Relaxed structures: P-3m1 PtS2(0001) on Pna21 ZnCl2(010)

10 cells of PtS2(0001) on 3 of ZnCl2(010), with [1-100] along [100]; the film is strained by +3.4% and +2.2% in the plane and −4.4% along its normal. The learned potential PET-MAD placed the film on the substrate, for up to three pairs of terminations. DFT then relaxed up to 6 Å on each side of the interface, with the rest of the substrate held and the rest of the film rigid, and the same atoms of each slab alone.

The interface (60 Cl, 50 Pt, 100 S and 30 Zn atoms), relaxed in r2SCAN+rVV10:
240
Lattice="0 6.3673 0 -18.1675 0 0 0 0 56" pbc="T T F"
Cl -17.382 3.21 6.835
Cl -11.326 3.21 6.835
Cl -5.27 3.21 6.835
Cl -14.461 5.823 7.358
Cl -8.405 5.823 7.358
Cl -2.35 5.823 7.358
Zn -15.59 3.917 7.675
Zn -9.534 3.917 7.675
Zn -3.478 3.917 7.675
Cl -14.342 2.721 9.143
Cl -8.287 2.721 9.143
Cl -2.231 2.721 9.143
Cl -17.403 0.401 9.218
Cl -11.348 0.401 9.218
Cl -5.292 0.401 9.218
Zn -15.126 0.617 9.212
Zn -9.07 0.617 9.212
Zn -3.014 0.617 9.212
Zn -18.163 5.832 11.139
Zn -12.107 5.832 11.139
Zn -6.051 5.832 11.139
Cl -14.382 5.943 11.104
Cl -8.326 5.943 11.104
Cl -2.27 5.943 11.104
Cl -17.418 3.685 11.162
Cl -11.362 3.685 11.162
Cl -5.306 3.685 11.162
Cl -17.414 0.51 13.014
Cl -11.358 0.51 13.014
Cl -5.302 0.51 13.014
Zn -12.123 2.644 13.035
Zn -6.067 2.644 13.035
Zn -0.012 2.644 13.035
Cl -14.396 2.719 13.021
Cl -8.34 2.719 13.021
Cl -2.284 2.719 13.021
Cl -17.424 3.648 14.927
Cl -11.368 3.648 14.927
Cl -5.312 3.648 14.927
Zn -15.151 3.723 14.914
Zn -9.095 3.723 14.914
Zn -3.039 3.723 14.914
Cl -14.386 5.857 14.934
Cl -8.33 5.857 14.934
Cl -2.274 5.857 14.934
Cl -17.424 0.464 16.787
Zn -15.151 0.539 16.8
Cl -11.368 0.464 16.787
Zn -9.095 0.539 16.8
Cl -5.312 0.464 16.787
Zn -3.039 0.539 16.8
Cl -14.386 2.673 16.78
Cl -8.33 2.673 16.78
Cl -2.274 2.673 16.78
Cl -17.414 3.694 18.699
Cl -11.358 3.694 18.699
Cl -5.302 3.694 18.699
Zn -12.123 5.828 18.679
Zn -6.067 5.828 18.679
Zn -0.012 5.828 18.679
Cl -14.396 5.903 18.692
Cl -8.34 5.903 18.692
Cl -2.284 5.903 18.692
Cl -5.178 0.529 20.486
Zn -6.1 2.602 20.507
Cl -17.45 0.492 20.586
Cl -11.416 0.494 20.575
Cl -8.354 2.644 20.587
Zn -18.057 2.678 20.631
Zn -12.045 2.676 20.615
Cl -14.325 2.876 20.744
Cl -2.184 2.858 20.743
Cl -8.138 5.853 21.956
Cl -5.35 3.565 22.427
Cl -17.32 3.646 22.542
Cl -11.254 3.563 22.548
Zn -9.001 3.834 22.477
Zn -3.109 3.639 22.633
Zn -15.056 3.875 22.649
Cl -14.025 5.843 23.118
Cl -2.425 5.642 23.442
Zn -8.104 0.514 23.985
Cl -8.085 2.748 24.282
Cl -2.695 2.401 24.528
Cl -14.4 2.712 24.53
Cl -5.931 6.128 24.636
Cl -17.3 6.344 24.61
Zn -15.263 0.642 24.654
Zn -3.835 0.488 24.779
Cl -9.786 5.823 24.911
S -16.784 3.894 27.249
S -14.933 0.69 27.252
S -11.328 0.715 27.323
S -7.716 0.706 27.308
S -4.002 0.685 27.294
S -0.46 0.712 27.296
S -13.099 3.902 27.291
S -9.522 3.852 27.32
S -5.864 3.872 27.27
S -2.217 3.905 27.319
Pt -16.778 1.78 28.428
Pt -5.885 1.769 28.449
Pt -14.95 4.947 28.437
Pt -13.126 1.778 28.471
Pt -9.508 1.764 28.515
Pt -2.218 1.778 28.498
Pt -7.692 4.942 28.465
Pt -4.05 4.939 28.474
Pt -11.317 4.952 28.501
Pt -0.412 4.963 28.481
S -7.662 2.824 29.63
S -0.393 2.83 29.63
S -14.977 2.858 29.608
S -4.074 2.855 29.644
S -16.754 6.031 29.614
S -13.151 6.027 29.635
S -5.878 6.016 29.625
S -11.337 2.831 29.661
S -9.49 5.991 29.667
S -2.227 6.021 29.657
S -14.954 0.735 32.15
S -11.321 0.735 32.15
S -7.687 0.735 32.15
S -4.054 0.735 32.15
S -0.42 0.735 32.15
S -16.771 3.919 32.15
S -13.137 3.919 32.15
S -9.504 3.919 32.15
S -5.87 3.919 32.15
S -2.237 3.919 32.15
Pt -16.77 1.801 33.319
Pt -13.137 1.801 33.319
Pt -9.504 1.801 33.319
Pt -5.87 1.801 33.319
Pt -2.236 1.801 33.319
Pt -14.954 4.985 33.319
Pt -11.32 4.985 33.319
Pt -7.687 4.985 33.319
Pt -4.053 4.985 33.319
Pt -0.42 4.985 33.319
S -14.954 2.867 34.488
S -11.32 2.867 34.488
S -7.687 2.867 34.488
S -4.053 2.867 34.488
S -0.42 2.867 34.488
S -16.771 6.051 34.488
S -13.137 6.051 34.488
S -9.504 6.051 34.488
S -5.87 6.051 34.488
S -2.237 6.051 34.488
S -14.954 0.735 37.018
S -11.321 0.735 37.018
S -7.687 0.735 37.018
S -4.054 0.735 37.018
S -0.42 0.735 37.018
S -16.771 3.919 37.018
S -13.137 3.919 37.018
S -9.504 3.919 37.018
S -5.87 3.919 37.018
S -2.237 3.919 37.018
Pt -16.77 1.801 38.188
Pt -13.137 1.801 38.188
Pt -9.504 1.801 38.188
Pt -5.87 1.801 38.188
Pt -2.236 1.801 38.188
Pt -14.954 4.985 38.188
Pt -11.32 4.985 38.188
Pt -7.687 4.985 38.188
Pt -4.053 4.985 38.188
Pt -0.42 4.985 38.188
S -14.954 2.867 39.356
S -11.32 2.867 39.356
S -7.687 2.867 39.356
S -4.053 2.867 39.356
S -0.42 2.867 39.356
S -16.771 6.051 39.356
S -13.137 6.051 39.356
S -9.504 6.051 39.356
S -5.87 6.051 39.356
S -2.237 6.051 39.356
S -14.954 0.735 41.887
S -11.321 0.735 41.887
S -7.687 0.735 41.887
S -4.054 0.735 41.887
S -0.42 0.735 41.887
S -16.771 3.919 41.887
S -13.137 3.919 41.887
S -9.504 3.919 41.887
S -5.87 3.919 41.887
S -2.237 3.919 41.887
Pt -16.77 1.801 43.056
Pt -13.137 1.801 43.056
Pt -9.504 1.801 43.056
Pt -5.87 1.801 43.056
Pt -2.236 1.801 43.056
Pt -14.954 4.985 43.056
Pt -11.32 4.985 43.056
Pt -7.687 4.985 43.056
Pt -4.053 4.985 43.056
Pt -0.42 4.985 43.056
S -14.954 2.867 44.225
S -11.32 2.867 44.225
S -7.687 2.867 44.225
S -4.053 2.867 44.225
S -0.42 2.867 44.225
S -16.771 6.051 44.225
S -13.137 6.051 44.225
S -9.504 6.051 44.225
S -5.87 6.051 44.225
S -2.237 6.051 44.225
S -14.951 0.765 46.779
S -11.318 0.765 46.779
S -7.685 0.765 46.779
S -4.051 0.765 46.779
S -0.417 0.765 46.779
S -16.768 3.948 46.779
S -13.135 3.948 46.779
S -9.501 3.948 46.779
S -5.868 3.948 46.779
S -2.234 3.948 46.779
Pt -16.767 1.83 47.941
Pt -13.133 1.83 47.941
Pt -9.5 1.83 47.941
Pt -5.866 1.83 47.941
Pt -2.233 1.83 47.941
Pt -14.95 5.014 47.941
Pt -11.317 5.014 47.941
Pt -7.683 5.014 47.941
Pt -4.05 5.014 47.941
Pt -0.416 5.014 47.941
S -14.95 2.898 49.123
S -11.317 2.898 49.123
S -7.683 2.898 49.123
S -4.05 2.898 49.123
S -0.416 2.898 49.123
S -16.767 6.082 49.123
S -13.134 6.082 49.123
S -9.5 6.082 49.123
S -5.867 6.082 49.123
S -2.233 6.082 49.123

The strained slab of P-3m1 PtS2(0001) alone (50 Pt and 100 S atoms), relaxed in r2SCAN+rVV10:
150
Lattice="0 6.3673 0 -18.1675 0 0 0 0 35.84" pbc="T T F"
S -14.949 0.704 6.984
S -11.316 0.703 6.982
S -7.683 0.703 6.985
S -4.048 0.704 6.984
S -0.415 0.703 6.984
S -16.767 3.887 6.984
S -13.132 3.887 6.985
S -9.499 3.888 6.982
S -5.866 3.887 6.984
S -2.232 3.888 6.983
Pt -16.765 1.77 8.166
Pt -13.133 1.77 8.166
Pt -9.5 1.769 8.165
Pt -5.866 1.77 8.166
Pt -2.232 1.771 8.165
Pt -14.95 4.953 8.166
Pt -11.315 4.953 8.165
Pt -7.683 4.953 8.166
Pt -4.049 4.954 8.165
Pt -0.415 4.953 8.165
S -14.949 2.837 9.329
S -11.315 2.838 9.327
S -7.683 2.837 9.329
S -4.049 2.838 9.328
S -0.414 2.839 9.328
S -16.766 6.021 9.327
S -13.132 6.022 9.328
S -9.498 6.022 9.329
S -5.865 6.022 9.328
S -2.232 6.022 9.327
S -14.95 0.744 11.885
S -11.316 0.744 11.885
S -7.683 0.744 11.885
S -4.049 0.744 11.885
S -0.416 0.744 11.885
S -16.766 3.927 11.885
S -13.133 3.927 11.885
S -9.499 3.927 11.885
S -5.866 3.927 11.885
S -2.232 3.927 11.885
Pt -16.766 1.81 13.054
Pt -13.133 1.81 13.054
Pt -9.499 1.81 13.054
Pt -5.866 1.81 13.054
Pt -2.232 1.81 13.054
Pt -14.949 4.994 13.054
Pt -11.316 4.994 13.054
Pt -7.682 4.994 13.054
Pt -4.049 4.994 13.054
Pt -0.415 4.994 13.054
S -14.95 2.876 14.223
S -11.316 2.876 14.223
S -7.683 2.876 14.223
S -4.049 2.876 14.223
S -0.415 2.876 14.223
S -16.766 6.06 14.223
S -13.133 6.06 14.223
S -9.499 6.06 14.223
S -5.866 6.06 14.223
S -2.232 6.06 14.223
S -14.95 0.744 16.753
S -11.316 0.744 16.753
S -7.683 0.744 16.753
S -4.049 0.744 16.753
S -0.416 0.744 16.753
S -16.766 3.927 16.753
S -13.133 3.927 16.753
S -9.499 3.927 16.753
S -5.866 3.927 16.753
S -2.232 3.927 16.753
Pt -16.766 1.81 17.923
Pt -13.133 1.81 17.923
Pt -9.499 1.81 17.923
Pt -5.866 1.81 17.923
Pt -2.232 1.81 17.923
Pt -14.949 4.994 17.923
Pt -11.316 4.994 17.923
Pt -7.682 4.994 17.923
Pt -4.049 4.994 17.923
Pt -0.415 4.994 17.923
S -14.95 2.876 19.092
S -11.316 2.876 19.092
S -7.683 2.876 19.092
S -4.049 2.876 19.092
S -0.415 2.876 19.092
S -16.766 6.06 19.092
S -13.133 6.06 19.092
S -9.499 6.06 19.092
S -5.866 6.06 19.092
S -2.232 6.06 19.092
S -14.95 0.744 21.622
S -11.316 0.744 21.622
S -7.683 0.744 21.622
S -4.049 0.744 21.622
S -0.416 0.744 21.622
S -16.766 3.927 21.622
S -13.133 3.927 21.622
S -9.499 3.927 21.622
S -5.866 3.927 21.622
S -2.232 3.927 21.622
Pt -16.766 1.81 22.791
Pt -13.133 1.81 22.791
Pt -9.499 1.81 22.791
Pt -5.866 1.81 22.791
Pt -2.232 1.81 22.791
Pt -14.949 4.994 22.791
Pt -11.316 4.994 22.791
Pt -7.682 4.994 22.791
Pt -4.049 4.994 22.791
Pt -0.415 4.994 22.791
S -14.95 2.876 23.96
S -11.316 2.876 23.96
S -7.683 2.876 23.96
S -4.049 2.876 23.96
S -0.415 2.876 23.96
S -16.766 6.06 23.96
S -13.133 6.06 23.96
S -9.499 6.06 23.96
S -5.866 6.06 23.96
S -2.232 6.06 23.96
S -14.947 0.773 26.514
S -11.314 0.773 26.514
S -7.68 0.773 26.514
S -4.047 0.773 26.514
S -0.413 0.773 26.514
S -16.764 3.957 26.514
S -13.13 3.957 26.514
S -9.497 3.957 26.514
S -5.863 3.957 26.514
S -2.23 3.957 26.514
Pt -16.762 1.839 27.676
Pt -13.129 1.839 27.676
Pt -9.495 1.839 27.676
Pt -5.862 1.839 27.676
Pt -2.228 1.839 27.676
Pt -14.946 5.023 27.676
Pt -11.312 5.023 27.676
Pt -7.679 5.023 27.676
Pt -4.045 5.023 27.676
Pt -0.412 5.023 27.676
S -14.946 2.907 28.858
S -11.313 2.907 28.858
S -7.679 2.907 28.858
S -4.045 2.907 28.858
S -0.412 2.907 28.858
S -16.763 6.091 28.858
S -13.129 6.091 28.858
S -9.496 6.091 28.858
S -5.862 6.091 28.858
S -2.229 6.091 28.858

The interface (60 Cl, 50 Pt, 100 S and 30 Zn atoms), relaxed in r2SCAN+rVV10:
240
Lattice="0 6.3673 0 -18.1675 0 0 0 0 56" pbc="T T F"
Cl -14.243 2.832 6.898
Cl -8.187 2.832 6.898
Cl -2.131 2.832 6.898
Cl -17.302 0.463 7.137
Cl -11.246 0.463 7.137
Cl -5.19 0.463 7.137
Zn -15.22 1.141 7.665
Zn -9.164 1.141 7.665
Zn -3.108 1.141 7.665
Zn -18.159 5.844 9
Zn -12.103 5.844 9
Zn -6.047 5.844 9
Cl -14.373 5.902 9.005
Cl -8.317 5.902 9.005
Cl -2.261 5.902 9.005
Cl -17.389 3.71 9.096
Cl -11.333 3.71 9.096
Cl -5.277 3.71 9.096
Cl -17.403 0.525 10.888
Cl -11.347 0.525 10.888
Cl -5.291 0.525 10.888
Cl -14.388 2.723 10.947
Cl -8.332 2.723 10.947
Cl -2.277 2.723 10.947
Zn -12.111 2.659 10.951
Zn -6.055 2.659 10.951
Zn 0.001 2.659 10.951
Zn -15.151 3.723 12.842
Zn -9.095 3.723 12.842
Zn -3.039 3.723 12.842
Cl -17.424 3.648 12.855
Cl -11.368 3.648 12.855
Cl -5.312 3.648 12.855
Cl -14.386 5.857 12.862
Cl -8.33 5.857 12.862
Cl -2.274 5.857 12.862
Cl -17.424 0.464 14.715
Zn -15.151 0.539 14.728
Cl -11.368 0.464 14.715
Zn -9.095 0.539 14.728
Cl -5.312 0.464 14.715
Zn -3.039 0.539 14.728
Cl -14.386 2.673 14.708
Cl -8.33 2.673 14.708
Cl -2.274 2.673 14.708
Cl -17.414 3.694 16.628
Cl -11.358 3.694 16.628
Cl -5.302 3.694 16.628
Zn -12.123 5.828 16.607
Zn -6.067 5.828 16.607
Zn -0.012 5.828 16.607
Cl -14.396 5.903 16.621
Cl -8.34 5.903 16.621
Cl -2.284 5.903 16.621
Cl -17.414 0.51 18.473
Cl -11.358 0.51 18.473
Cl -5.302 0.51 18.473
Zn -12.123 2.644 18.494
Zn -6.067 2.644 18.494
Zn -0.012 2.644 18.494
Cl -14.396 2.719 18.48
Cl -8.34 2.719 18.48
Cl -2.284 2.719 18.48
Cl -17.412 3.626 20.397
Cl -11.374 3.63 20.401
Zn -15.136 3.659 20.417
Zn -9.101 3.708 20.383
Cl -5.3 3.659 20.372
Zn -3.027 3.755 20.361
Cl -8.36 5.853 20.418
Cl -2.227 5.874 20.414
Cl -14.385 5.805 20.473
Cl -5.303 0.41 22.218
Cl -8.269 2.665 22.207
Cl -2.229 2.704 22.2
Zn -9.061 0.537 22.322
Zn -3.048 0.595 22.251
Cl -14.37 2.612 22.279
Cl -17.404 0.479 22.416
Zn -15.13 0.469 22.366
Cl -11.33 0.49 22.44
Zn -6.104 5.169 23.581
Zn -0.205 5.306 23.743
Zn -12.151 5.252 23.805
Cl -8.132 5.942 24.15
Cl -5.186 3.359 24.154
Cl -14.286 5.797 24.2
Cl -2.285 6.017 24.163
Cl -17.462 3.517 24.382
Cl -11.033 3.548 24.355
S -17.93 1.626 27.232
S -10.666 1.631 27.228
S -7.036 1.648 27.222
S -14.302 1.652 27.225
S -3.4 1.651 27.213
S -16.105 4.847 27.246
S -8.852 4.824 27.249
S -1.573 4.827 27.24
S -12.496 4.855 27.237
S -5.223 4.86 27.229
Pt -16.116 2.716 28.411
Pt -12.483 2.717 28.402
Pt -8.852 2.711 28.415
Pt -5.217 2.721 28.395
Pt -1.581 2.711 28.407
Pt -17.93 5.897 28.43
Pt -14.301 5.908 28.43
Pt -10.667 5.9 28.424
Pt -7.036 5.904 28.422
Pt -3.398 5.906 28.409
S -16.119 0.608 29.59
S -12.478 0.617 29.584
S -8.854 0.598 29.586
S -5.212 0.615 29.569
S -1.585 0.601 29.579
S -17.933 3.77 29.583
S -14.298 3.783 29.578
S -10.67 3.774 29.58
S -7.032 3.78 29.575
S -3.4 3.784 29.566
S -17.933 1.684 32.094
S -14.3 1.684 32.094
S -10.666 1.684 32.094
S -7.033 1.684 32.094
S -3.399 1.684 32.094
S -16.117 4.868 32.094
S -12.483 4.868 32.094
S -8.85 4.868 32.094
S -5.216 4.868 32.094
S -1.583 4.868 32.094
Pt -16.116 2.751 33.264
Pt -12.483 2.751 33.264
Pt -8.849 2.751 33.264
Pt -5.216 2.751 33.264
Pt -1.582 2.751 33.264
Pt -17.933 5.934 33.264
Pt -14.3 5.934 33.264
Pt -10.666 5.934 33.264
Pt -7.033 5.934 33.264
Pt -3.399 5.934 33.264
S -16.116 0.633 34.433
S -12.483 0.633 34.433
S -8.85 0.633 34.433
S -5.216 0.633 34.433
S -1.583 0.633 34.433
S -17.933 3.817 34.433
S -14.3 3.817 34.433
S -10.666 3.817 34.433
S -7.033 3.817 34.433
S -3.399 3.817 34.433
S -17.933 1.684 36.963
S -14.3 1.684 36.963
S -10.666 1.684 36.963
S -7.033 1.684 36.963
S -3.399 1.684 36.963
S -16.117 4.868 36.963
S -12.483 4.868 36.963
S -8.85 4.868 36.963
S -5.216 4.868 36.963
S -1.583 4.868 36.963
Pt -16.116 2.751 38.133
Pt -12.483 2.751 38.133
Pt -8.849 2.751 38.133
Pt -5.216 2.751 38.133
Pt -1.582 2.751 38.133
Pt -17.933 5.934 38.133
Pt -14.3 5.934 38.133
Pt -10.666 5.934 38.133
Pt -7.033 5.934 38.133
Pt -3.399 5.934 38.133
S -16.116 0.633 39.301
S -12.483 0.633 39.301
S -8.85 0.633 39.301
S -5.216 0.633 39.301
S -1.583 0.633 39.301
S -17.933 3.817 39.301
S -14.3 3.817 39.301
S -10.666 3.817 39.301
S -7.033 3.817 39.301
S -3.399 3.817 39.301
S -17.933 1.684 41.831
S -14.3 1.684 41.831
S -10.666 1.684 41.831
S -7.033 1.684 41.831
S -3.399 1.684 41.831
S -16.117 4.868 41.831
S -12.483 4.868 41.831
S -8.85 4.868 41.831
S -5.216 4.868 41.831
S -1.583 4.868 41.831
Pt -16.116 2.751 43.001
Pt -12.483 2.751 43.001
Pt -8.849 2.751 43.001
Pt -5.216 2.751 43.001
Pt -1.582 2.751 43.001
Pt -17.933 5.934 43.001
Pt -14.3 5.934 43.001
Pt -10.666 5.934 43.001
Pt -7.033 5.934 43.001
Pt -3.399 5.934 43.001
S -16.116 0.633 44.17
S -12.483 0.633 44.17
S -8.85 0.633 44.17
S -5.216 0.633 44.17
S -1.583 0.633 44.17
S -17.933 3.817 44.17
S -14.3 3.817 44.17
S -10.666 3.817 44.17
S -7.033 3.817 44.17
S -3.399 3.817 44.17
S -17.931 1.714 46.724
S -14.297 1.714 46.724
S -10.664 1.714 46.724
S -7.03 1.714 46.724
S -3.397 1.714 46.724
S -16.114 4.898 46.724
S -12.481 4.898 46.724
S -8.847 4.898 46.724
S -5.214 4.898 46.724
S -1.58 4.898 46.724
Pt -16.113 2.78 47.885
Pt -12.479 2.78 47.885
Pt -8.846 2.78 47.885
Pt -5.212 2.78 47.885
Pt -1.579 2.78 47.885
Pt -17.93 5.963 47.885
Pt -14.296 5.963 47.885
Pt -10.662 5.963 47.885
Pt -7.029 5.963 47.885
Pt -3.396 5.963 47.885
S -16.113 0.664 49.067
S -12.479 0.664 49.067
S -8.846 0.664 49.067
S -5.212 0.664 49.067
S -1.579 0.664 49.067
S -17.93 3.848 49.067
S -14.296 3.848 49.067
S -10.663 3.848 49.067
S -7.029 3.848 49.067
S -3.396 3.848 49.067
